Relaxed structures: Pm-3m LaCd(100) on Fm-3m TiN(100)

5 cells of LaCd(100) on 9 of TiN(100), with [02-1] along [011]; the film is strained by +2.8% and +2.8% in the plane and −5.5% along its normal. The learned potential PET-MAD placed the film on the substrate, for up to three pairs of terminations. DFT then relaxed up to 6 Å on each side of the interface, with the rest of the substrate held and the rest of the film rigid, and the same atoms of each slab alone.

The interface (15 Cd, 15 La, 54 N and 54 Ti atoms), relaxed in r2SCAN+rVV10:
138
Lattice="8.9787 0 0 0 8.9787 0 0 0 35.84" pbc="T T F"
N 0.001 0 6.765
N 2.994 0 6.765
N 5.987 0 6.765
N 0.001 2.993 6.765
N 2.994 2.993 6.765
N 5.987 2.993 6.765
N 0.001 5.985 6.765
N 2.994 5.985 6.765
N 5.987 5.985 6.765
Ti 1.496 1.494 6.948
Ti 4.489 1.494 6.948
Ti 7.482 1.494 6.948
Ti 1.496 4.487 6.948
Ti 4.489 4.487 6.948
Ti 7.482 4.487 6.948
Ti 1.496 7.48 6.948
Ti 4.489 7.48 6.948
Ti 7.482 7.48 6.948
N 1.496 1.495 8.928
N 4.489 1.495 8.928
N 7.482 1.495 8.928
Ti 2.991 2.991 8.949
Ti 5.984 2.991 8.949
Ti 8.976 2.991 8.949
N 1.496 4.488 8.928
N 4.489 4.488 8.928
N 7.482 4.488 8.928
Ti 2.991 5.984 8.949
Ti 5.984 5.984 8.949
Ti 8.976 5.984 8.949
N 1.496 7.481 8.928
N 4.489 7.481 8.928
N 7.482 7.481 8.928
Ti 2.991 8.977 8.949
Ti 5.984 8.977 8.949
Ti 8.976 8.977 8.949
Ti 1.494 1.496 11.029
Ti 4.487 1.496 11.029
Ti 7.48 1.496 11.029
Ti 1.494 4.489 11.029
Ti 4.487 4.489 11.029
Ti 7.48 4.489 11.029
Ti 1.494 7.482 11.029
Ti 4.487 7.482 11.029
Ti 7.48 7.482 11.029
N -0.001 2.992 11.058
N 2.992 2.992 11.058
N 5.985 2.992 11.058
N -0.001 5.984 11.058
N 2.992 5.984 11.058
N 5.985 5.984 11.058
N -0.001 8.977 11.058
N 2.992 8.977 11.058
N 5.985 8.977 11.058
N 1.497 1.494 13.135
N 4.486 1.497 13.123
N 7.48 1.494 13.121
Ti 5.985 2.993 13.147
N 1.494 4.491 13.135
N 4.489 4.49 13.125
N 7.483 4.489 13.122
N 1.495 7.482 13.117
N 4.485 7.48 13.136
N 7.482 7.483 13.135
Ti 0.004 2.989 13.174
Ti 2.986 2.997 13.176
Ti 0.001 5.985 13.167
Ti 2.991 5.987 13.168
Ti 5.988 5.991 13.175
Ti 2.99 8.977 13.167
Ti 5.98 8.973 13.174
Ti 8.978 8.976 13.166
Ti 4.472 1.497 15.214
Ti 7.485 1.476 15.207
N 5.986 2.993 15.182
Ti 4.487 4.504 15.217
Ti 7.499 4.495 15.209
Ti 1.497 7.482 15.202
Ti 7.463 7.495 15.249
N 0.005 0.004 15.254
N 5.978 0 15.269
Ti 1.51 1.513 15.25
N 2.992 2.999 15.274
N 8.978 2.986 15.269
Ti 1.482 4.472 15.251
N 2.987 5.98 15.255
N 5.991 5.985 15.274
N 8.974 5.992 15.254
Ti 4.505 7.467 15.252
N 2.998 8.974 15.256
Ti 6 2.992 17.11
Ti 0.033 0.001 17.229
Ti 2.954 5.983 17.231
Ti 8.977 6.024 17.228
Ti 2.997 8.945 17.23
Ti 5.928 0.061 17.274
Ti 8.915 2.935 17.275
Ti 3.048 3.048 17.283
Ti 6.043 5.924 17.283
N 1.5 7.484 17.427
N 1.516 1.479 17.498
N 4.489 1.538 17.474
N 7.447 1.487 17.46
N 1.473 4.506 17.499
N 4.528 4.49 17.481
N 7.492 4.456 17.465
N 4.471 7.461 17.498
N 7.497 7.504 17.499
La 5.812 2.987 19.884
La 1.986 1.259 19.964
La 0.893 4.694 19.962
La 4.237 6.937 19.96
La 7.662 8.049 19.964
Cd 8.386 2.129 21.809
Cd 6.818 5.468 21.819
Cd 5.044 0.491 21.864
Cd 3.41 3.89 21.879
Cd 1.443 7.458 21.862
La 2.274 1.224 23.597
La 0.564 4.755 23.619
La 4.162 6.626 23.606
La 7.697 8.338 23.6
La 5.918 2.993 23.798
Cd 5.024 0.299 25.541
Cd 8.615 2.094 25.541
Cd 3.228 3.89 25.541
Cd 6.819 5.686 25.541
Cd 1.432 7.482 25.541
La 2.327 1.185 27.418
La 5.918 2.98 27.418
La 0.531 4.776 27.418
La 4.123 6.572 27.418
La 7.714 8.367 27.418
Cd 5.023 0.287 29.128
Cd 8.614 2.083 29.128
Cd 3.227 3.878 29.128
Cd 6.818 5.674 29.128
Cd 1.431 7.47 29.128

The strained slab of Pm-3m LaCd(100) alone (15 Cd and 15 La atoms), relaxed in r2SCAN+rVV10:
30
Lattice="8.9787 0 0 0 8.9787 0 0 0 22.4" pbc="T T F"
La 2.324 1.205 6.697
La 5.919 3.001 6.694
La 0.535 4.798 6.697
La 4.123 6.595 6.698
La 7.716 8.385 6.698
Cd 5.024 0.31 8.345
Cd 8.612 2.105 8.346
Cd 3.23 3.896 8.346
Cd 6.817 5.691 8.346
Cd 1.432 7.49 8.352
La 2.331 1.204 10.181
La 5.922 3 10.187
La 0.535 4.796 10.18
La 4.128 6.591 10.18
La 7.717 8.388 10.18
Cd 5.022 0.309 12.071
Cd 8.613 2.105 12.071
Cd 3.226 3.901 12.071
Cd 6.817 5.697 12.071
Cd 1.43 7.492 12.071
La 2.325 1.195 13.948
La 5.916 2.991 13.948
La 0.529 4.787 13.948
La 4.12 6.583 13.948
La 7.712 8.378 13.948
Cd 5.021 0.298 15.659
Cd 8.612 2.094 15.659
Cd 3.225 3.889 15.659
Cd 6.816 5.685 15.659
Cd 1.429 7.481 15.659

The interface (15 Cd, 15 La, 54 N and 54 Ti atoms), relaxed in r2SCAN+rVV10:
138
Lattice="8.9787 0 0 0 8.9787 0 0 0 34.56" pbc="T T F"
N 0.001 0 6.536
N 2.994 0 6.536
N 5.987 0 6.536
N 0.001 2.993 6.536
N 2.994 2.993 6.536
N 5.987 2.993 6.536
N 0.001 5.985 6.536
N 2.994 5.985 6.536
N 5.987 5.985 6.536
Ti 1.496 1.494 6.718
Ti 4.489 1.494 6.718
Ti 7.482 1.494 6.718
Ti 1.496 4.487 6.718
Ti 4.489 4.487 6.718
Ti 7.482 4.487 6.718
Ti 1.496 7.48 6.718
Ti 4.489 7.48 6.718
Ti 7.482 7.48 6.718
N 1.496 1.495 8.699
N 4.489 1.495 8.699
N 7.482 1.495 8.699
Ti 2.991 2.991 8.719
Ti 5.984 2.991 8.719
Ti 8.976 2.991 8.719
N 1.496 4.488 8.699
N 4.489 4.488 8.699
N 7.482 4.488 8.699
Ti 2.991 5.984 8.719
Ti 5.984 5.984 8.719
Ti 8.976 5.984 8.719
N 1.496 7.481 8.699
N 4.489 7.481 8.699
N 7.482 7.481 8.699
Ti 2.991 8.977 8.719
Ti 5.984 8.977 8.719
Ti 8.976 8.977 8.719
Ti 1.494 1.496 10.799
Ti 4.487 1.496 10.799
Ti 7.48 1.496 10.799
N -0.001 2.992 10.829
N 2.992 2.992 10.829
N 5.985 2.992 10.829
Ti 1.494 4.489 10.799
Ti 4.487 4.489 10.799
Ti 7.48 4.489 10.799
N -0.001 5.984 10.829
N 2.992 5.984 10.829
N 5.985 5.984 10.829
Ti 1.494 7.482 10.799
Ti 4.487 7.482 10.799
Ti 7.48 7.482 10.799
N -0.001 8.977 10.829
N 2.992 8.977 10.829
N 5.985 8.977 10.829
N 1.493 1.497 12.893
N 4.489 1.498 12.893
N 7.479 1.496 12.909
Ti 2.992 2.995 12.926
Ti 5.984 2.994 12.921
Ti 8.975 2.991 12.921
N 1.494 4.486 12.909
N 4.489 4.49 12.909
N 7.481 4.489 12.902
Ti -0.001 5.983 12.921
Ti 2.991 5.981 12.926
Ti 5.986 5.986 12.921
N 1.494 7.479 12.893
N 4.49 7.48 12.893
N 7.483 7.481 12.909
Ti 2.991 8.978 12.923
Ti 5.987 8.977 12.925
Ti 8.975 8.977 12.925
N 2.991 -0.001 15.024
N 5.993 0.004 15.04
Ti 1.484 1.499 14.989
Ti 4.49 1.507 14.988
Ti 7.467 1.512 15.022
N 2.987 3.002 15.04
Ti 1.479 4.476 15.022
Ti 4.503 4.503 15.022
Ti 7.481 4.489 15.009
N 2.994 5.976 15.04
Ti 1.492 7.471 14.988
Ti 4.498 7.479 14.988
Ti 7.493 7.467 15.021
N 8.968 8.975 15.04
N 5.979 2.999 15.059
N 8.97 2.988 15.059
N 0.002 5.979 15.059
N 5.99 5.989 15.059
Ti 2.991 0 17.019
Ti 6.001 0.016 17.055
N 1.488 1.477 17.084
N 4.469 1.502 17.083
Ti 8.957 2.949 17.108
Ti 2.974 3.01 17.056
Ti 5.941 3.012 17.107
N 7.48 4.489 17.058
Ti 0.041 5.966 17.108
Ti 3.008 5.968 17.055
Ti 6.003 6.029 17.108
N 1.513 7.475 17.083
N 4.494 7.5 17.083
Ti 8.96 8.961 17.056
N 7.448 1.503 17.248
N 1.487 4.457 17.248
N 4.494 4.521 17.248
N 7.512 7.475 17.248
Cd 7.479 4.49 19.395
Cd 1.133 0.988 19.49
Cd 3.978 1.856 19.49
Cd 2.001 7.12 19.488
Cd 4.849 7.989 19.489
La 7.099 1.499 20.168
La 1.491 4.109 20.169
La 4.489 4.868 20.17
La 7.861 7.479 20.174
La 2.991 8.976 21.696
Cd 7.486 4.491 22.485
Cd 0.136 0.972 22.714
Cd 3.947 2.857 22.716
Cd 2.019 6.123 22.713
Cd 5.847 8.022 22.716
La 2.989 0.005 24.589
La 6.58 1.801 24.589
La 1.193 3.596 24.589
La 4.784 5.392 24.589
La 8.376 7.188 24.589
Cd 0.299 0.899 26.479
Cd 3.89 2.694 26.479
Cd 7.482 4.49 26.479
Cd 2.095 6.286 26.479
Cd 5.686 8.082 26.479
La 6.586 1.793 28.117
La 1.199 3.589 28.117
La 4.79 5.385 28.117
La 8.382 7.18 28.117
La 2.995 8.976 28.117

The strained slab of Pm-3m LaCd(100) alone (15 Cd and 15 La atoms), relaxed in r2SCAN+rVV10:
30
Lattice="8.9787 0 0 0 8.9787 0 0 0 22.4" pbc="T T F"
Cd 0.293 0.899 6.567
Cd 3.884 2.696 6.568
Cd 7.473 4.49 6.568
Cd 2.09 6.285 6.568
Cd 5.678 8.079 6.568
La 2.986 0.001 8.347
La 6.577 1.795 8.347
La 1.189 3.592 8.347
La 4.781 5.388 8.349
La 8.373 7.184 8.347
Cd 0.291 0.899 10.289
Cd 3.883 2.695 10.289
Cd 7.474 4.491 10.289
Cd 2.087 6.287 10.289
Cd 5.679 8.083 10.289
La 2.984 0.003 12.141
La 6.575 1.799 12.141
La 1.188 3.594 12.141
La 4.779 5.39 12.141
La 8.371 7.186 12.141
Cd 0.294 0.897 14.032
Cd 3.885 2.692 14.032
Cd 7.477 4.488 14.032
Cd 2.09 6.284 14.032
Cd 5.681 8.079 14.032
La 6.581 1.791 15.67
La 1.194 3.587 15.67
La 4.785 5.383 15.67
La 8.377 7.178 15.67
La 2.99 8.974 15.67
